Relaxed structures: Cmcm YGe(010) on Fd-3m C(110)

3 cells of YGe(010) on 6 of C(110), with [100] along [1-1-2]; the film is strained by +4.2% and +1.9% in the plane and −0.8% along its normal. The learned potential PET-MAD placed the film on the substrate, for up to three pairs of terminations. DFT then relaxed up to 6 Å on each side of the interface, with the rest of the substrate held and the rest of the film rigid, and the same atoms of each slab alone.

The interface (132 C, 18 Ge, 12 H and 18 Y atoms), relaxed in r2SCAN+rVV10:
180
Lattice="2.5165 3.5588 0 -10.0658 7.1176 0 0 0 43.2" pbc="T T F"
H -0.001 1.197 7.138
H -3.775 3.25 7.138
H -1.259 3.25 7.138
H 1.258 3.25 7.138
H -5.034 4.755 7.138
H -2.518 4.755 7.138
H -0.001 4.755 7.138
H -8.808 6.809 7.138
H -6.292 6.809 7.138
H -3.775 6.809 7.138
H -7.551 8.314 7.138
H -5.034 8.314 7.138
C -2.517 1.797 8.049
C 0 1.797 8.049
C -1.258 2.65 8.049
C 1.258 2.65 8.049
C -7.55 5.356 8.049
C -5.033 5.356 8.049
C -2.517 5.356 8.049
C -6.291 6.209 8.049
C -3.775 6.209 8.049
C -1.258 6.209 8.049
C -7.55 8.915 8.049
C -6.291 9.768 8.049
C 0 0.886 9.278
C -3.775 3.561 9.277
C -1.259 3.561 9.277
C 1.258 3.561 9.277
C -5.033 4.444 9.278
C -2.517 4.444 9.278
C 0 4.444 9.278
C -8.808 7.12 9.277
C -6.292 7.12 9.277
C -3.775 7.12 9.277
C -7.55 8.003 9.278
C -5.033 8.003 9.278
C 0 1.778 10.534
C -1.259 2.669 10.533
C 1.258 2.669 10.533
C -5.033 5.337 10.534
C -2.516 5.337 10.534
C 0 5.337 10.534
C -6.292 6.227 10.533
C -3.775 6.227 10.533
C -1.259 6.227 10.533
C -7.549 8.896 10.534
C -5.033 8.896 10.534
C -6.292 9.786 10.533
C 0 0.89 11.788
C -3.775 3.559 11.788
C -1.258 3.559 11.788
C 1.258 3.559 11.788
C -5.033 4.449 11.788
C -2.517 4.449 11.788
C 0 4.449 11.788
C -8.808 7.118 11.788
C -6.291 7.118 11.788
C -3.775 7.118 11.788
C -7.549 8.007 11.788
C -5.033 8.007 11.788
C -2.516 1.779 13.046
C 0 1.779 13.046
C -3.775 2.669 13.046
C -1.258 2.669 13.046
C 1.258 2.669 13.046
C -7.549 5.338 13.046
C -5.033 5.338 13.046
C -2.517 5.338 13.046
C -8.808 6.228 13.046
C -6.291 6.228 13.046
C -3.775 6.228 13.046
C -7.549 8.897 13.046
C 0 0.89 14.304
C -3.775 3.559 14.304
C -1.258 3.559 14.304
C 1.258 3.559 14.304
C -5.033 4.449 14.304
C -2.517 4.449 14.304
C 0 4.449 14.304
C -8.808 7.118 14.304
C -6.291 7.118 14.304
C -3.775 7.118 14.304
C -7.549 8.007 14.304
C -5.033 8.007 14.304
C -2.516 1.779 15.563
C 0 1.779 15.563
C -3.775 2.669 15.563
C -1.258 2.669 15.563
C 1.258 2.669 15.563
C -7.549 5.338 15.563
C -5.033 5.338 15.563
C -2.517 5.338 15.563
C -8.808 6.228 15.563
C -6.291 6.228 15.563
C -3.775 6.228 15.563
C -7.549 8.897 15.563
C 0 0.89 16.821
C -3.775 3.559 16.821
C -1.258 3.559 16.821
C 1.258 3.559 16.821
C -5.033 4.449 16.821
C -2.517 4.449 16.821
C 0 4.449 16.821
C -8.808 7.118 16.821
C -6.291 7.118 16.821
C -3.775 7.118 16.821
C -7.549 8.007 16.821
C -5.033 8.007 16.821
C -0.004 1.772 18.069
C -1.258 2.661 18.079
C 1.254 2.661 18.078
C -7.55 5.347 18.078
C -5.027 5.341 18.085
C -2.517 5.335 18.088
C -0.004 5.338 18.081
C -8.805 6.235 18.068
C -6.287 6.228 18.081
C -3.772 6.232 18.088
C -1.263 6.227 18.087
C -7.547 8.907 18.077
C -0.003 0.867 19.315
C 1.259 3.548 19.338
C 0.007 4.428 19.339
C -8.806 7.139 19.315
C -6.299 7.137 19.339
C -7.552 8.017 19.335
C -1.256 3.545 19.353
C -3.776 3.561 19.361
C -5.036 4.449 19.36
C -2.518 4.407 19.358
C -3.775 7.157 19.359
C -5.036 8.021 19.351
C 0.003 1.726 20.547
C -2.519 5.371 20.529
C -3.772 6.192 20.529
C -8.809 6.279 20.545
C -2.52 1.793 20.582
C -1.216 2.612 20.587
C 1.227 2.614 20.597
C -7.593 5.392 20.585
C -5.03 5.393 20.562
C -6.29 6.212 20.581
C -1.263 6.173 20.562
C -7.516 8.951 20.596
Ge 0.088 3.72 22.044
Ge -6.388 7.841 22.045
Ge -3.148 5.78 22.448
Y -9.447 7.551 22.485
Y -2.712 3.009 22.705
Y -6.102 4.993 22.703
Y 0.201 3.424 25.037
Y -6.5 8.137 25.036
Y -3.149 5.78 25.183
Ge -9.441 7.56 25.573
Ge -2.708 2.813 25.679
Ge -6.107 5.188 25.679
Ge -1.052 1.629 27.458
Ge -4.407 4.002 27.458
Ge -7.763 6.374 27.458
Y -1.472 4.593 28.005
Y -4.828 6.966 28.005
Y -8.183 9.339 28.005
Y -1.053 1.626 30.391
Y -4.409 3.999 30.391
Y -7.764 6.372 30.391
Ge -1.471 4.591 30.939
Ge -4.826 6.964 30.939
Ge -8.181 9.337 30.939
Ge 0.202 3.412 32.703
Ge -3.153 5.784 32.703
Ge -6.508 8.156 32.703
Y -2.733 2.815 33.3
Y -6.088 5.187 33.3
Y -9.443 7.56 33.3
Y 0.197 3.41 35.863
Y -3.158 5.783 35.863
Y -6.513 8.155 35.863
Ge -2.738 2.821 36.102
Ge -6.094 5.193 36.102
Ge -9.449 7.566 36.102

The strained slab of Cmcm YGe(010) alone (18 Ge and 18 Y atoms), relaxed in r2SCAN+rVV10:
36
Lattice="2.5165 3.5588 0 -10.0658 7.1176 0 0 0 26.88" pbc="T T F"
Ge 0.205 3.408 6.509
Ge -3.15 5.781 6.509
Ge -6.505 8.154 6.509
Y -2.73 2.814 6.749
Y -6.085 5.186 6.749
Y -9.44 7.558 6.748
Y 0.211 3.403 9.328
Y -3.144 5.776 9.328
Y -6.5 8.148 9.328
Ge -2.725 2.81 9.904
Ge -6.08 5.183 9.904
Ge -9.436 7.555 9.904
Ge -1.047 1.624 11.702
Ge -4.402 3.997 11.702
Ge -7.757 6.369 11.702
Y -1.467 4.589 12.249
Y -4.822 6.961 12.249
Y -8.178 9.334 12.249
Y -1.048 1.622 14.635
Y -4.403 3.994 14.635
Y -7.759 6.367 14.635
Ge -1.466 4.587 15.183
Ge -4.821 6.959 15.183
Ge -8.176 9.332 15.183
Ge 0.207 3.407 16.947
Ge -3.148 5.779 16.947
Ge -6.503 8.152 16.947
Y -2.728 2.81 17.544
Y -6.083 5.183 17.544
Y -9.438 7.555 17.544
Y 0.202 3.406 20.107
Y -3.153 5.778 20.107
Y -6.508 8.151 20.107
Ge -2.733 2.816 20.346
Ge -6.088 5.189 20.346
Ge -9.444 7.561 20.346

The interface (132 C, 18 Ge, 12 H and 18 Y atoms), relaxed in r2SCAN+rVV10:
180
Lattice="2.5165 3.5588 0 -10.0658 7.1176 0 0 0 43.2" pbc="T T F"
H -0.001 1.197 7.09
H -3.775 3.25 7.091
H -1.259 3.25 7.091
H 1.258 3.25 7.091
H -5.034 4.755 7.09
H -2.518 4.755 7.09
H -0.001 4.755 7.09
H -8.808 6.809 7.091
H -6.292 6.809 7.091
H -3.775 6.809 7.091
H -7.551 8.314 7.09
H -5.034 8.314 7.09
C -2.517 1.797 8.002
C 0 1.797 8.002
C -1.258 2.65 8.002
C 1.258 2.65 8.002
C -7.55 5.356 8.002
C -5.033 5.356 8.002
C -2.517 5.356 8.002
C -6.291 6.209 8.002
C -3.775 6.209 8.002
C -1.258 6.209 8.002
C -7.55 8.915 8.002
C -6.291 9.768 8.002
C 0 0.886 9.23
C -3.775 3.561 9.23
C -1.259 3.561 9.23
C 1.258 3.561 9.23
C -5.033 4.444 9.23
C -2.517 4.444 9.23
C 0 4.444 9.23
C -8.808 7.12 9.23
C -6.292 7.12 9.23
C -3.775 7.12 9.23
C -7.55 8.003 9.23
C -5.033 8.003 9.23
C 0 1.778 10.486
C -1.259 2.669 10.486
C 1.258 2.669 10.486
C -5.033 5.337 10.486
C -2.516 5.337 10.486
C 0 5.337 10.486
C -6.292 6.227 10.486
C -3.775 6.227 10.486
C -1.259 6.227 10.486
C -7.549 8.896 10.486
C -5.033 8.896 10.486
C -6.292 9.786 10.486
C 0 0.89 11.741
C -3.775 3.559 11.741
C -1.258 3.559 11.741
C 1.258 3.559 11.741
C -5.033 4.449 11.741
C -2.517 4.449 11.741
C 0 4.449 11.741
C -8.808 7.118 11.741
C -6.291 7.118 11.741
C -3.775 7.118 11.741
C -7.549 8.007 11.741
C -5.033 8.007 11.741
C -2.516 1.779 12.999
C 0 1.779 12.999
C -3.775 2.669 12.999
C -1.258 2.669 12.999
C 1.258 2.669 12.999
C -7.549 5.338 12.999
C -5.033 5.338 12.999
C -2.517 5.338 12.999
C -8.808 6.228 12.999
C -6.291 6.228 12.999
C -3.775 6.228 12.999
C -7.549 8.897 12.999
C 0 0.89 14.257
C -3.775 3.559 14.257
C -1.258 3.559 14.257
C 1.258 3.559 14.257
C -5.033 4.449 14.257
C -2.517 4.449 14.257
C 0 4.449 14.257
C -8.808 7.118 14.257
C -6.291 7.118 14.257
C -3.775 7.118 14.257
C -7.549 8.007 14.257
C -5.033 8.007 14.257
C -2.516 1.779 15.515
C 0 1.779 15.515
C -3.775 2.669 15.515
C -1.258 2.669 15.515
C 1.258 2.669 15.515
C -7.549 5.338 15.515
C -5.033 5.338 15.515
C -2.517 5.338 15.515
C -8.808 6.228 15.515
C -6.291 6.228 15.515
C -3.775 6.228 15.515
C -7.549 8.897 15.515
C 0 0.89 16.773
C -3.775 3.559 16.773
C -1.258 3.559 16.773
C 1.258 3.559 16.773
C -5.033 4.449 16.773
C -2.517 4.449 16.773
C 0 4.449 16.773
C -8.808 7.118 16.773
C -6.291 7.118 16.773
C -3.775 7.118 16.773
C -7.549 8.007 16.773
C -5.033 8.007 16.773
C 0.001 1.785 18.03
C -1.261 2.66 18.032
C 1.259 2.67 18.026
C -7.547 5.347 18.032
C -5.03 5.347 18.031
C -2.516 5.336 18.035
C -0.004 5.334 18.029
C -6.287 6.232 18.029
C -3.774 6.229 18.035
C -1.261 6.218 18.031
C -7.551 8.896 18.026
C -6.292 9.78 18.03
C -0.001 0.858 19.32
C -3.773 3.575 19.33
C -1.263 3.568 19.303
C 1.254 3.574 19.29
C -5.035 4.432 19.331
C -2.514 4.414 19.309
C -0.006 4.428 19.28
C -8.806 7.15 19.319
C -6.286 7.139 19.279
C -3.778 7.151 19.309
C -7.546 7.994 19.29
C -5.029 7.997 19.303
C 0.001 1.889 20.411
C -5.037 5.467 20.415
C -1.256 6.1 20.415
C -6.292 9.678 20.411
C -1.261 2.572 20.474
C 1.255 2.624 20.477
C -0.001 5.334 20.526
C -7.547 5.435 20.474
C -2.514 5.389 20.459
C -6.292 6.233 20.526
C -3.778 6.176 20.459
C -7.545 8.943 20.477
Y 0.192 3.616 22.399
Y -6.484 7.949 22.399
Y -3.147 5.782 22.705
Ge -9.437 7.562 23.198
Ge -2.784 2.933 23.319
Ge -6.025 5.072 23.32
Ge -1.018 1.632 24.977
Ge -7.79 6.375 24.977
Ge -4.404 4.003 25.055
Y -8.179 9.341 25.444
Y -1.424 4.603 25.522
Y -4.868 6.962 25.522
Y -1.05 1.631 27.923
Y -4.405 4.003 27.923
Y -7.76 6.376 27.923
Ge -1.467 4.596 28.471
Ge -4.822 6.968 28.471
Ge -8.178 9.341 28.471
Ge 0.21 3.413 30.287
Ge -3.145 5.785 30.287
Ge -6.501 8.158 30.287
Y -2.727 2.818 30.834
Y -6.082 5.191 30.834
Y -9.437 7.563 30.834
Y 0.206 3.411 33.219
Y -3.149 5.784 33.219
Y -6.505 8.156 33.219
Ge -2.728 2.819 33.778
Ge -6.083 5.192 33.778
Ge -9.439 7.564 33.778
Ge -1.05 1.637 35.653
Ge -4.405 4.009 35.653
Ge -7.761 6.382 35.653
Y -1.473 4.603 36.023
Y -4.828 6.976 36.023
Y -8.183 9.348 36.023

The strained slab of Cmcm YGe(010) alone (18 Ge and 18 Y atoms), relaxed in r2SCAN+rVV10:
36
Lattice="2.5165 3.5588 0 -10.0658 7.1176 0 0 0 26.88" pbc="T T F"
Y 0.209 3.4 6.784
Y -3.146 5.773 6.784
Y -6.502 8.145 6.784
Ge -2.727 2.807 7.118
Ge -6.082 5.18 7.117
Ge -9.438 7.552 7.118
Ge -1.049 1.62 9.053
Ge -4.405 3.992 9.053
Ge -7.76 6.365 9.053
Y -1.469 4.586 9.586
Y -4.824 6.958 9.585
Y -8.179 9.33 9.586
Y -1.049 1.619 11.984
Y -4.404 3.991 11.984
Y -7.759 6.364 11.984
Ge -1.466 4.584 12.532
Ge -4.821 6.956 12.532
Ge -8.177 9.329 12.532
Ge 0.211 3.401 14.348
Ge -3.144 5.773 14.348
Ge -6.5 8.146 14.348
Y -2.726 2.806 14.896
Y -6.081 5.179 14.896
Y -9.436 7.552 14.896
Y 0.207 3.4 17.281
Y -3.148 5.772 17.281
Y -6.503 8.145 17.281
Ge -2.727 2.807 17.84
Ge -6.082 5.18 17.84
Ge -9.438 7.553 17.84
Ge -1.049 1.625 19.715
Ge -4.404 3.997 19.715
Ge -7.759 6.37 19.715
Y -1.472 4.591 20.085
Y -4.827 6.964 20.085
Y -8.182 9.336 20.085
